Relaxed point defects in ScAl3C3 (Pnma)

Each is one defect in a periodic cell, named by the atoms that it adds and removes. Nearby atoms may have rearranged, and its site needn't be the most stable one. Unless it was free, the lattice is the bulk crystal's, which may come from another functional.

One interstitial C atom (Al48C49Sc16, charge +1, atomic moments summing to 0.5 μB), loosely relaxed in r2SCAN+rVV10:
113
Lattice="0 6.6835 -5.7935 0 -6.6835 -5.7935 -16.6875 0 0" pbc="T T T"
Sc -16.638 0.778 -10.104
Sc -8.366 0.838 -10.14
C -4.206 -0.855 -9.176
C -15.248 -0.817 -9.173
Al -12.457 -0.828 -9.166
C -9.808 -0.833 -9.168
Al -2.203 -0.815 -9.201
Al -12.639 2.519 -9.17
C -9.751 2.507 -9.183
Al -6.194 2.474 -9.212
C -4.171 2.49 -9.191
Al -6.218 -0.87 -9.126
C -15.144 2.526 -9.142
Al -2.195 2.56 -8.995
Al -14.512 -2.507 -8.256
C -12.508 -2.498 -8.201
C -6.939 -2.529 -8.209
Al -4.134 -2.533 -8.216
C -1.504 -2.515 -8.181
Al -14.497 0.831 -8.16
C -12.504 0.845 -8.199
C -6.876 0.828 -8.204
Al -4.276 0.816 -8.21
C -1.437 0.845 -8.221
Al -10.509 0.857 -8.238
Al -10.517 -2.484 -8.15
Sc -8.366 2.491 -7.257
Sc -8.377 -4.186 -7.245
Sc -0.012 -4.192 -7.245
Sc -8.353 -0.852 -7.227
Sc -16.65 -0.82 -7.232
Sc -16.663 2.517 -7.225
C -4.296 -5.961 -6.336
C -9.801 -5.854 -6.278
Al -6.252 -5.871 -6.28
C -15.262 -5.825 -6.257
Al -12.47 -5.832 -6.265
Al -6.191 -2.584 -6.305
C -4.168 -2.557 -6.271
C -15.085 -2.455 -6.281
Al -12.749 -2.487 -6.271
C -9.727 -2.509 -6.263
Al -2.206 -2.311 -6.312
Al -12.352 0.844 -6.268
C -9.852 0.823 -6.278
C -4.183 0.808 -6.28
Al -2.176 0.789 -6.301
C -15.273 0.878 -6.268
Al -6.192 0.876 -6.271
Al -6.209 4.081 -6.26
C -4.2 4.133 -6.281
Al -12.383 4.183 -6.265
C -9.842 4.183 -6.288
Al -2.193 4.205 -6.28
C -15.258 4.182 -6.239
C -1.962 -4.59 -5.525
Al -4.129 -4.293 -5.35
Al -14.536 -4.188 -5.308
C -12.518 -4.161 -5.305
C -6.921 -4.214 -5.322
Al -10.531 -4.147 -5.305
Al -10.525 -0.885 -5.28
C -6.808 -0.86 -5.337
Al -4.412 -0.862 -5.319
C -12.502 -0.821 -5.295
C -1.373 -0.817 -5.304
Al -14.488 -0.725 -5.344
Al -14.493 2.521 -5.288
C -12.496 2.513 -5.297
Al -10.49 2.508 -5.308
C -7.001 2.484 -5.311
Al -3.958 2.475 -5.308
C -1.569 2.493 -5.295
Al -14.502 5.841 -5.306
C -6.854 5.797 -5.297
Al -4.453 5.785 -5.302
C -1.421 5.826 -5.302
C -12.507 5.859 -5.302
Al -10.504 5.864 -5.304
C -1.07 -3.784 -5.075
Sc -8.351 -2.539 -4.364
Sc -8.365 0.824 -4.349
Sc -0.021 0.878 -4.333
Sc -8.379 4.17 -4.332
Sc -0.028 4.175 -4.342
Sc -16.497 -2.341 -4.248
C -9.711 -0.854 -3.384
Al -6.234 -0.88 -3.392
C -4.208 -0.86 -3.4
Al -2.202 -0.851 -3.412
Al -12.74 -0.818 -3.365
C -15.296 2.529 -3.373
Al -12.337 2.515 -3.368
C -9.857 2.498 -3.362
Al -6.21 2.538 -3.432
C -4.206 2.482 -3.386
C -15.069 -0.79 -3.345
Al -2.2 2.45 -3.32
Al -10.518 -2.5 -2.462
Al -4.481 0.809 -2.46
C -12.499 -2.494 -2.402
C -6.847 -2.544 -2.412
Al -4.358 -2.517 -2.417
C -1.411 -2.466 -2.372
C -12.503 0.85 -2.398
Al -10.513 0.776 -2.42
C -6.855 0.823 -2.446
C -1.406 0.778 -2.446
Al -14.503 0.917 -2.38
Al -14.48 -2.514 -2.307
Sc -8.361 -0.87 -1.458
Sc -16.657 -0.829 -1.426
Al -2.357 0.481 -0.703

One interstitial C atom (Al48C49Sc16, charge +3, atomic moments summing to 0.6 μB), loosely relaxed in r2SCAN+rVV10:
113
Lattice="0 6.6835 -5.7935 0 -6.6835 -5.7935 -16.6875 0 0" pbc="T T T"
Sc -16.685 0.84 -10.138
Sc -8.35 0.661 -9.775
C -15.202 -0.828 -9.164
Al -12.662 -0.812 -9.156
C -4.146 -0.842 -9.183
Al -2.157 -0.818 -9.216
C -15.282 2.528 -9.176
Al -12.468 2.52 -9.15
C -4.194 2.498 -9.197
Al -6.121 -0.867 -9.132
C -9.807 -0.834 -9.12
C -9.852 2.519 -9.114
Al -6.166 2.484 -9.088
Al -2.15 2.49 -9.147
Al -10.574 -2.469 -8.25
C -6.888 -2.495 -8.257
Al -14.538 -2.506 -8.159
C -12.548 -2.488 -8.195
Al -4.024 -2.518 -8.222
C -1.494 -2.503 -8.214
C -6.86 0.812 -8.159
Al -4.137 0.824 -8.209
C -1.45 0.833 -8.213
Al -14.55 0.877 -8.217
C -12.555 0.852 -8.184
Al -10.582 0.838 -8.131
Sc -8.339 -3.993 -7.599
Sc -0.007 -4.172 -7.241
Sc -16.684 -0.828 -7.246
Sc -8.387 -0.841 -7.162
Sc -8.379 2.511 -7.202
Sc -0.011 2.516 -7.238
Al -6.157 -2.474 -6.364
Al -6.161 -5.914 -6.342
C -4.186 -5.856 -6.288
Al -2.165 -5.918 -6.307
C -15.127 -5.821 -6.265
Al -12.815 -5.814 -6.262
C -15.325 -2.499 -6.267
Al -12.369 -2.476 -6.269
C -9.902 -2.459 -6.272
C -4.185 -2.537 -6.283
Al -2.141 -2.478 -6.284
C -15.208 0.848 -6.272
Al -6.137 0.83 -6.258
C -4.147 0.823 -6.28
Al -2.144 0.817 -6.288
Al -12.706 0.855 -6.258
C -9.769 0.861 -6.254
Al -6.135 4.102 -6.312
C -15.249 4.186 -6.276
Al -12.56 4.206 -6.266
C -9.797 4.239 -6.26
C -4.149 4.165 -6.293
Al -2.149 4.219 -6.26
C -9.501 -5.698 -6.179
C -8.348 -5.007 -5.79
C -7.193 -4.316 -5.403
C -12.509 -4.157 -5.297
Al -3.879 -4.199 -5.322
C -1.567 -4.194 -5.319
Al -14.53 -4.094 -5.282
Al -14.544 -0.865 -5.326
C -6.908 -0.885 -5.325
Al -4.101 -0.852 -5.317
C -12.544 -0.812 -5.292
C -1.457 -0.831 -5.308
Al -10.557 -0.748 -5.272
Al -14.549 2.542 -5.306
C -12.545 2.531 -5.305
Al -10.555 2.52 -5.319
C -6.926 2.493 -5.331
Al -3.978 2.498 -5.326
C -1.489 2.506 -5.312
Al -14.55 5.827 -5.3
C -6.798 5.81 -5.312
Al -4.316 5.83 -5.316
C -12.508 5.892 -5.302
C -1.374 5.854 -5.317
Al -10.534 -4.101 -5.234
Al -10.534 5.835 -5.221
Sc -8.313 0.843 -4.381
Sc -8.311 4.192 -4.423
Sc -8.416 -2.456 -4.307
Sc -0.024 -2.492 -4.338
Sc -16.682 0.838 -4.347
Sc -0.011 4.184 -4.339
Al -6.111 2.521 -3.456
Al -6.151 -0.878 -3.421
C -15.196 -0.832 -3.378
Al -12.662 -0.822 -3.363
C -4.161 -0.841 -3.392
Al -2.16 -0.802 -3.378
C -15.229 2.522 -3.374
Al -12.593 2.53 -3.375
C -9.82 2.54 -3.425
C -4.139 2.501 -3.401
Al -2.143 2.472 -3.365
C -9.753 -0.807 -3.346
C -6.828 0.834 -2.469
Al -10.531 0.875 -2.5
Al -14.534 -2.523 -2.406
C -12.533 -2.487 -2.399
Al -10.542 -2.456 -2.377
C -6.942 -2.522 -2.445
Al -4.032 -2.507 -2.428
C -1.499 -2.498 -2.413
Al -4.257 0.835 -2.435
C -1.4 0.827 -2.408
Al -14.547 0.859 -2.436
C -12.502 0.856 -2.387
Sc -8.278 -0.874 -1.486
Sc -16.671 -0.837 -1.45

One interstitial C atom (Al48C49Sc16, charge -1, atomic moments summing to 0.5 μB), loosely relaxed in r2SCAN+rVV10:
113
Lattice="0 6.6835 -5.7935 0 -6.6835 -5.7935 -16.6875 0 0" pbc="T T T"
Sc -8.413 0.83 -10.151
Sc -0.094 0.886 -10.139
C -15.321 -0.822 -9.22
Al -12.277 -0.841 -9.208
C -9.904 -0.847 -9.186
Al -6.205 -0.847 -9.221
C -15.328 2.5 -9.205
Al -12.323 2.5 -9.209
C -9.886 2.5 -9.184
Al -6.245 2.499 -9.161
C -4.191 -0.832 -9.134
Al -2.19 -0.8 -9.091
C -4.289 2.499 -9.016
Al -2.332 2.5 -8.738
C -1.366 -2.475 -8.276
Al -14.494 -2.428 -8.31
Al -14.515 0.828 -8.317
Al -10.524 -2.567 -8.177
C -12.508 -2.51 -8.243
C -6.783 -2.514 -8.177
Al -4.411 -2.518 -8.182
C -12.516 0.829 -8.24
Al -10.509 0.835 -8.151
C -6.829 0.807 -8.157
Al -4.476 0.802 -8.131
C -1.394 0.812 -8.109
Sc -16.489 -4.182 -7.38
Sc -16.645 -0.826 -7.283
Sc -16.649 2.499 -7.252
Sc -8.296 -4.184 -7.23
Sc -8.308 -0.852 -7.22
Sc -8.32 2.5 -7.195
Al -2.154 -2.488 -6.451
Al -2.153 -5.879 -6.446
C -15.054 -5.874 -6.339
Al -12.778 -5.855 -6.311
C -9.721 -5.847 -6.295
C -15.053 -2.493 -6.339
Al -12.779 -2.512 -6.311
C -9.72 -2.52 -6.296
C -15.134 0.82 -6.326
Al -12.727 0.822 -6.311
C -9.733 0.831 -6.279
Al -2.172 0.803 -6.285
C -15.131 4.181 -6.326
Al -12.733 4.179 -6.311
C -9.732 4.169 -6.278
Al -2.172 4.198 -6.285
Al -6.158 -5.845 -6.179
C -4.152 -5.821 -6.247
Al -6.158 -2.522 -6.175
C -4.151 -2.548 -6.247
C -4.191 0.808 -6.215
C -4.192 4.191 -6.215
Al -6.186 0.816 -6.148
Al -6.187 4.183 -6.148
C -1.073 -4.182 -5.794
Al -10.541 -4.183 -5.404
Al -10.534 -0.85 -5.409
Al -14.541 2.499 -5.355
C -12.521 2.5 -5.354
Al -10.534 5.849 -5.409
Al -14.555 -4.184 -5.281
C -12.525 -4.183 -5.34
C -6.953 -4.184 -5.267
C -6.978 -0.858 -5.284
Al -3.943 -0.875 -5.269
C -1.586 -0.899 -5.297
Al -14.536 -0.848 -5.275
C -12.515 -0.842 -5.338
Al -10.549 2.5 -5.334
C -6.972 2.5 -5.285
Al -3.989 2.5 -5.28
C -1.552 2.5 -5.288
C -12.515 5.843 -5.338
Al -14.536 5.85 -5.274
C -6.977 5.857 -5.284
Al -3.948 5.873 -5.269
C -1.583 5.898 -5.298
Al -4.011 -4.184 -5.154
C -1.966 -4.189 -4.8
Sc -8.413 -2.513 -4.357
Sc -0.095 -2.57 -4.346
Sc -8.417 0.834 -4.346
Sc -0.049 0.805 -4.34
Sc -8.418 4.165 -4.347
Sc -0.048 4.196 -4.341
C -15.116 2.5 -3.456
C -15.322 -0.861 -3.427
Al -12.275 -0.843 -3.414
C -9.906 -0.837 -3.393
Al -6.205 -0.833 -3.427
Al -12.678 2.5 -3.42
C -9.756 2.5 -3.383
Al -6.196 2.497 -3.423
C -4.179 2.5 -3.354
C -4.191 -0.853 -3.341
Al -2.19 -0.886 -3.296
Al -2.171 2.502 -3.312
Al -14.515 -2.511 -2.525
Al -14.494 0.745 -2.516
C -1.372 0.792 -2.481
C -12.517 -2.512 -2.447
Al -10.509 -2.517 -2.356
C -6.826 -2.49 -2.364
C -12.508 0.826 -2.45
C -6.793 0.829 -2.384
Al -4.395 0.833 -2.39
Al -10.525 0.883 -2.383
Al -4.482 -2.486 -2.338
C -1.393 -2.497 -2.316
Sc -16.646 -0.857 -1.488
Sc -8.308 -0.831 -1.427

One interstitial Sc atom (Al48C48Sc17, charge +3), loosely relaxed in r2SCAN+rVV10:
113
Lattice="0 6.6835 -5.7935 0 -6.6835 -5.7935 -16.6875 0 0" pbc="T T T"
Sc -8.389 0.844 -10.164
Sc -16.655 0.848 -10.128
Sc -3.055 0.845 -10.146
C -15.179 -0.831 -9.17
Al -12.582 -0.822 -9.184
C -9.724 -0.815 -9.198
Al -6.258 -0.838 -9.173
C -4.163 -0.792 -9.205
C -15.166 2.522 -9.173
Al -12.609 2.513 -9.184
C -9.717 2.503 -9.196
Al -6.261 2.522 -9.173
C -4.163 2.483 -9.205
Al -2.084 -1.063 -9.048
Al -2.086 2.759 -9.045
Al -10.512 0.847 -8.271
C -1.448 0.847 -8.276
C -1.333 -2.586 -8.163
Al -14.486 -2.497 -8.204
C -12.489 -2.491 -8.214
Al -10.503 -2.483 -8.231
C -6.83 -2.49 -8.223
Al -4.394 -2.494 -8.221
Al -14.497 0.842 -8.177
C -12.497 0.846 -8.215
C -6.758 0.842 -8.167
Al -4.594 0.846 -8.061
Sc -16.59 -4.161 -7.266
Sc -8.34 -4.146 -7.27
Sc -16.633 -0.842 -7.225
Sc -8.393 -0.805 -7.23
Sc -16.629 2.532 -7.225
Sc -8.392 2.496 -7.229
Al -2.163 0.846 -6.377
C -15.097 -5.838 -6.293
Al -12.736 -5.838 -6.287
C -9.67 -5.84 -6.282
Al -6.244 -5.837 -6.316
C -4.156 -5.838 -6.256
Al -2.171 -2.59 -6.282
C -15.228 -2.483 -6.281
Al -12.455 -2.498 -6.283
C -9.784 -2.503 -6.287
C -4.19 -2.433 -6.312
Al -6.212 -2.346 -6.292
C -15.284 0.843 -6.281
Al -12.318 0.845 -6.289
C -9.865 0.846 -6.295
Al -6.211 4.035 -6.287
C -4.188 4.124 -6.312
C -15.219 4.174 -6.275
Al -12.481 4.188 -6.283
C -9.774 4.192 -6.291
Al -2.17 4.282 -6.284
C -4.184 0.845 -6.215
Al -6.192 0.844 -6.121
Al -4.583 -4.046 -5.397
Al -4.58 5.737 -5.397
C -12.492 -4.171 -5.319
Al -10.508 -4.201 -5.326
C -1.442 -4.222 -5.283
Al -14.499 -4.13 -5.314
C -6.748 -4.133 -5.337
Al -14.477 -0.802 -5.34
C -12.488 -0.824 -5.317
Al -10.502 -0.844 -5.287
C -7.015 -0.806 -5.304
Al -3.889 -0.82 -5.296
C -1.549 -0.844 -5.325
Al -14.476 2.485 -5.336
C -12.487 2.514 -5.317
Al -10.5 2.538 -5.292
C -7.012 2.494 -5.303
Al -3.886 2.511 -5.297
C -1.547 2.535 -5.326
Al -14.499 5.826 -5.305
C -6.747 5.825 -5.338
C -12.492 5.862 -5.319
Al -10.508 5.885 -5.333
C -1.437 5.913 -5.284
Sc -16.622 -2.473 -4.361
Sc -8.378 -2.479 -4.361
Sc 0.002 0.844 -4.381
Sc -16.619 4.161 -4.359
Sc -8.376 4.167 -4.365
Sc -8.39 0.847 -4.333
Al -6.188 -0.828 -3.459
Al -6.187 2.522 -3.456
C -15.183 -0.828 -3.404
Al -12.544 -0.826 -3.385
C -9.756 -0.834 -3.367
C -4.167 -0.835 -3.375
C -15.189 2.518 -3.405
Al -12.521 2.517 -3.385
C -9.762 2.524 -3.367
C -4.166 2.525 -3.376
Al -2.151 -0.816 -3.334
Al -2.149 2.502 -3.336
Al -14.495 0.848 -2.473
C -1.316 0.843 -2.491
Al -14.489 -2.496 -2.408
C -12.491 -2.502 -2.42
Al -10.506 -2.511 -2.439
C -6.815 -2.504 -2.43
Al -4.413 -2.499 -2.427
C -1.323 -2.406 -2.369
C -12.49 0.845 -2.416
Al -10.509 0.842 -2.384
C -6.798 0.846 -2.445
Al -4.404 0.845 -2.432
Sc -8.339 -0.85 -1.48
Sc -16.586 -0.831 -1.469
Al -2.073 0.844 -0.746

One interstitial Al atom (Al49C48Sc16, charge +3), loosely relaxed in r2SCAN+rVV10:
113
Lattice="0 6.6835 -5.7935 0 -6.6835 -5.7935 -16.6875 0 0" pbc="T T T"
Sc -8.398 0.836 -10.158
Al -3.127 0.835 -10.136
Sc -0.029 0.836 -10.122
C -15.189 -0.844 -9.168
Al -12.609 -0.831 -9.18
C -9.724 -0.821 -9.193
Al -6.249 -0.829 -9.184
C -4.136 -0.744 -9.236
C -4.137 2.416 -9.236
C -15.189 2.516 -9.168
Al -12.611 2.503 -9.18
C -9.724 2.493 -9.192
Al -6.25 2.5 -9.185
Al -2.1 -1.029 -9.068
Al -2.102 2.7 -9.068
Al -10.521 0.836 -8.259
C -1.488 0.835 -8.293
C -1.35 -2.575 -8.165
Al -14.497 -2.516 -8.204
C -12.497 -2.5 -8.209
Al -10.505 -2.485 -8.223
C -6.798 -2.486 -8.228
Al -4.368 -2.47 -8.233
Al -14.518 0.836 -8.181
C -12.511 0.836 -8.211
C -6.755 0.836 -8.164
Al -4.57 0.836 -8.068
Sc -16.605 -4.179 -7.265
Sc -8.334 -4.152 -7.262
Sc -16.642 -0.862 -7.224
Sc -8.38 -0.81 -7.229
Sc -16.644 2.534 -7.224
Sc -8.381 2.481 -7.228
Al -2.096 -5.846 -6.478
Al -2.171 0.836 -6.374
C -15.118 -5.847 -6.295
Al -12.742 -5.848 -6.284
C -9.673 -5.847 -6.274
Al -6.237 -5.847 -6.292
Al -2.181 -2.594 -6.282
C -15.234 -2.498 -6.273
Al -12.496 -2.508 -6.277
C -9.771 -2.511 -6.287
Al -6.202 -2.356 -6.291
C -4.187 -2.438 -6.313
C -15.29 0.836 -6.279
Al -12.362 0.836 -6.285
C -9.85 0.835 -6.292
Al -6.202 4.027 -6.29
C -4.188 4.109 -6.313
C -15.235 4.169 -6.272
Al -12.498 4.179 -6.277
C -9.771 4.182 -6.287
Al -2.181 4.266 -6.282
C -4.135 -5.848 -6.188
C -4.183 0.836 -6.215
Al -6.187 0.835 -6.121
Al -4.549 -4.06 -5.394
Al -4.55 5.732 -5.394
Al -14.518 -4.151 -5.304
C -12.504 -4.182 -5.315
Al -10.516 -4.201 -5.325
C -1.486 -4.245 -5.267
C -6.747 -4.138 -5.34
Al -10.503 -0.853 -5.298
C -1.552 -0.851 -5.321
Al -14.492 -0.81 -5.324
C -12.497 -0.834 -5.312
C -7.003 -0.814 -5.294
Al -3.894 -0.827 -5.284
Al -14.492 2.482 -5.322
C -12.496 2.505 -5.312
Al -10.502 2.524 -5.299
C -7.003 2.485 -5.294
Al -3.894 2.498 -5.285
C -1.552 2.523 -5.322
Al -14.517 5.823 -5.305
C -6.746 5.811 -5.34
C -12.504 5.853 -5.315
Al -10.516 5.873 -5.326
C -1.485 5.917 -5.268
Sc -8.371 -2.487 -4.363
Sc -0.013 0.835 -4.374
Sc -8.37 4.159 -4.364
Sc -16.636 -2.482 -4.344
Sc -8.385 0.836 -4.33
Sc -16.637 4.154 -4.344
C -15.216 -0.836 -3.398
Al -12.494 -0.837 -3.379
C -9.772 -0.843 -3.364
Al -6.173 -0.84 -3.443
C -4.16 -0.849 -3.358
C -15.217 2.507 -3.397
Al -12.49 2.508 -3.379
C -9.773 2.515 -3.365
Al -6.172 2.511 -3.443
C -4.159 2.52 -3.358
Al -2.154 -0.825 -3.324
Al -2.153 2.497 -3.325
Al -14.498 0.836 -2.476
C -1.343 0.836 -2.46
Al -14.498 -2.496 -2.409
C -12.498 -2.512 -2.415
Al -10.506 -2.527 -2.429
C -6.798 -2.526 -2.434
Al -4.371 -2.542 -2.439
C -1.351 -2.437 -2.372
C -12.493 0.835 -2.412
Al -10.505 0.836 -2.374
C -6.776 0.836 -2.426
Al -4.372 0.836 -2.393
Sc -8.334 -0.859 -1.468
Sc -16.605 -0.832 -1.471

C in place of one Sc atom (Al48C49Sc15, charge +1), loosely relaxed in r2SCAN+rVV10:
112
Lattice="0 6.6835 -5.7935 0 -6.6835 -5.7935 -16.6875 0 0" pbc="T T T"
Sc -8.32 0.82 -10.106
C -4.159 -0.852 -9.184
Al -6.143 -0.838 -9.185
Al -2.105 -0.778 -9.21
Al -2.1 2.392 -9.166
C -9.705 2.509 -9.154
C -4.126 2.462 -9.204
C -15.074 -0.902 -9.101
Al -12.751 -0.827 -9.135
C -9.72 -0.822 -9.147
Al -12.768 2.549 -9.123
Al -6.157 2.466 -9.106
C -15.032 2.652 -9.094
Al -14.588 0.864 -8.288
C -12.478 -2.504 -8.182
Al -10.494 -2.452 -8.219
C -6.947 -2.519 -8.204
Al -4.05 -2.517 -8.23
C -1.512 -2.517 -8.214
Al -10.546 0.847 -8.212
C -6.948 0.818 -8.218
Al -3.954 0.799 -8.177
C -12.529 0.857 -8.2
Al -14.469 -2.55 -8.141
C -1.601 0.803 -8.095
Sc -0.042 -4.05 -7.449
Sc -16.641 -0.801 -7.269
Sc -8.359 -0.824 -7.259
Sc -16.671 2.47 -7.254
Sc -8.379 -4.182 -7.227
Sc -8.354 2.485 -7.248
Al -2.17 -5.953 -6.273
Al -6.174 -5.948 -6.302
C -4.155 -5.883 -6.271
C -15.286 -2.497 -6.257
Al -12.336 -2.495 -6.259
C -9.849 -2.497 -6.252
Al -6.195 -2.522 -6.337
C -4.149 -2.535 -6.274
Al -2.204 -2.333 -6.319
C -9.728 0.842 -6.279
Al -6.2 0.812 -6.344
C -4.21 0.802 -6.251
C -15.184 0.864 -6.275
Al -12.688 0.859 -6.287
Al -2.218 3.996 -6.29
C -4.206 4.109 -6.303
C -9.89 4.179 -6.253
Al -6.191 4.212 -6.294
Al -12.239 -5.824 -6.245
C -9.93 -5.837 -6.248
Al -2.213 0.801 -6.184
Al -12.306 4.211 -6.248
C -15.331 4.261 -6.223
C -15.578 -5.75 -6.031
C -16.673 -5.223 -5.458
C -1.649 5.69 -5.383
C -1.092 -4.483 -5.257
C -12.529 -4.162 -5.281
C -6.762 -4.207 -5.311
Al -4.453 -4.217 -5.32
Al -14.511 -4.072 -5.251
C -6.788 -0.859 -5.293
Al -4.438 -0.858 -5.287
C -1.367 -0.873 -5.294
Al -14.498 -0.847 -5.298
C -12.51 -0.811 -5.299
Al -10.495 -0.776 -5.325
C -1.376 2.446 -5.311
C -12.521 2.525 -5.297
Al -10.503 2.458 -5.326
C -6.804 2.493 -5.288
Al -4.462 2.471 -5.303
Al -14.512 2.585 -5.28
C -6.972 5.827 -5.311
Al -3.947 5.772 -5.321
C -12.555 5.886 -5.289
Al -10.509 -4.148 -5.206
Al -10.52 5.85 -5.202
Al -14.569 5.872 -5.228
Sc -0.005 0.838 -4.367
Sc -0.029 4.235 -4.402
Sc -16.584 -2.471 -4.293
Sc -8.303 -2.516 -4.317
Sc -8.304 0.834 -4.345
Sc -8.322 4.184 -4.329
Al -2.186 -0.891 -3.451
Al -2.202 2.484 -3.473
C -4.181 -0.862 -3.37
Al -12.371 -0.827 -3.367
C -9.833 -0.834 -3.382
Al -12.344 2.529 -3.368
C -9.85 2.505 -3.375
C -4.189 2.485 -3.38
C -15.277 -0.798 -3.328
Al -6.183 -0.841 -3.295
C -15.279 2.509 -3.349
Al -6.186 2.489 -3.294
Al -14.479 0.858 -2.551
C -1.463 -2.572 -2.461
Al -4.107 -2.552 -2.436
C -12.483 -2.466 -2.374
Al -10.501 -2.547 -2.435
C -6.93 -2.518 -2.404
Al -10.482 0.835 -2.424
C -6.977 0.817 -2.391
Al -4.003 0.817 -2.412
C -1.55 0.816 -2.427
C -12.527 0.853 -2.384
Al -14.477 -2.39 -2.293
Sc -0.131 -0.91 -1.457
Sc -8.399 -0.854 -1.422

C in place of one Sc atom (Al48C49Sc15, charge -1), loosely relaxed in r2SCAN+rVV10:
112
Lattice="0 6.6835 -5.7935 0 -6.6835 -5.7935 -16.6875 0 0" pbc="T T T"
Sc -8.332 0.834 -10.114
Al -6.144 -0.814 -9.197
C -4.16 -0.822 -9.189
Al -2.092 -0.761 -9.211
Al -2.092 2.428 -9.212
Al -6.144 2.484 -9.196
C -4.161 2.49 -9.189
C -15.042 -0.956 -9.084
Al -12.771 -0.859 -9.117
C -9.734 -0.83 -9.149
Al -12.771 2.526 -9.116
C -9.734 2.497 -9.149
C -15.042 2.625 -9.08
Al -14.61 0.834 -8.299
C -12.487 -2.541 -8.181
Al -10.498 -2.453 -8.226
C -6.936 -2.513 -8.203
Al -4.109 -2.478 -8.219
C -1.475 -2.468 -8.219
C -12.537 0.833 -8.198
Al -10.553 0.834 -8.201
C -6.95 0.835 -8.228
Al -3.943 0.834 -8.18
Al -14.494 -2.633 -8.131
C -1.599 0.834 -8.099
Sc -16.681 -0.809 -7.261
Sc -8.332 -0.823 -7.27
Sc -16.679 2.479 -7.261
Sc -8.332 2.491 -7.268
Sc -8.377 -4.177 -7.206
Sc -0.153 -4.087 -7.25
Al -12.32 -5.851 -6.284
C -9.922 -5.849 -6.252
Al -6.149 -5.849 -6.257
C -4.164 -5.849 -6.257
Al -6.188 -2.568 -6.291
Al -12.302 -2.521 -6.263
C -9.895 -2.504 -6.261
C -4.208 -2.474 -6.289
Al -2.214 -2.364 -6.275
C -15.156 0.833 -6.284
Al -12.795 0.833 -6.29
C -9.704 0.834 -6.291
Al -6.195 0.834 -6.348
Al -2.213 4.033 -6.273
C -4.207 4.143 -6.289
Al -12.299 4.186 -6.263
C -9.896 4.171 -6.26
Al -6.188 4.237 -6.291
Al -2.09 -5.849 -6.17
C -15.339 -2.559 -6.248
C -4.21 0.835 -6.249
Al -2.207 0.835 -6.174
C -15.339 4.225 -6.248
C -15.857 -5.836 -5.565
C -1.659 -4.063 -5.372
Al -10.502 -0.771 -5.36
Al -10.502 2.437 -5.358
C -1.655 5.733 -5.371
C -12.549 -4.188 -5.283
C -6.98 -4.184 -5.313
Al -3.918 -4.152 -5.33
Al -14.533 -0.908 -5.275
C -12.528 -0.838 -5.315
C -6.804 -0.841 -5.288
Al -4.445 -0.83 -5.29
C -1.386 -0.81 -5.295
C -12.527 2.504 -5.315
C -6.803 2.509 -5.289
Al -4.446 2.499 -5.29
C -1.385 2.479 -5.294
Al -14.533 2.575 -5.275
Al -3.919 5.821 -5.33
C -12.546 5.853 -5.284
C -6.979 5.853 -5.313
Al -10.526 -4.183 -5.212
Al -14.536 -4.061 -5.206
Al -14.533 5.727 -5.21
Al -10.525 5.851 -5.212
Sc -8.307 0.833 -4.35
Sc -8.325 -2.523 -4.328
Sc -0.035 -2.523 -4.345
Sc -0.007 0.834 -4.332
Sc -8.324 4.19 -4.328
Sc -0.033 4.192 -4.344
Al -2.189 -0.862 -3.444
C -15.308 -0.823 -3.369
Al -12.269 -0.846 -3.392
C -9.876 -0.842 -3.399
C -4.183 -0.835 -3.361
C -15.304 2.486 -3.366
Al -12.278 2.512 -3.392
C -9.87 2.51 -3.399
C -4.183 2.504 -3.361
Al -2.188 2.533 -3.442
Al -6.185 -0.818 -3.288
Al -6.185 2.485 -3.288
Al -14.416 0.828 -2.646
Al -10.498 -2.564 -2.431
C -12.487 -2.476 -2.387
C -6.94 -2.502 -2.408
Al -4.1 -2.537 -2.425
C -1.479 -2.547 -2.426
C -12.465 0.833 -2.438
Al -10.468 0.835 -2.42
C -6.997 0.833 -2.381
Al -3.935 0.834 -2.372
C -1.556 0.834 -2.396
Al -14.493 -2.383 -2.337
Sc -0.154 -0.928 -1.457
Sc -8.378 -0.838 -1.412
C -15.043 0.819 -0.759
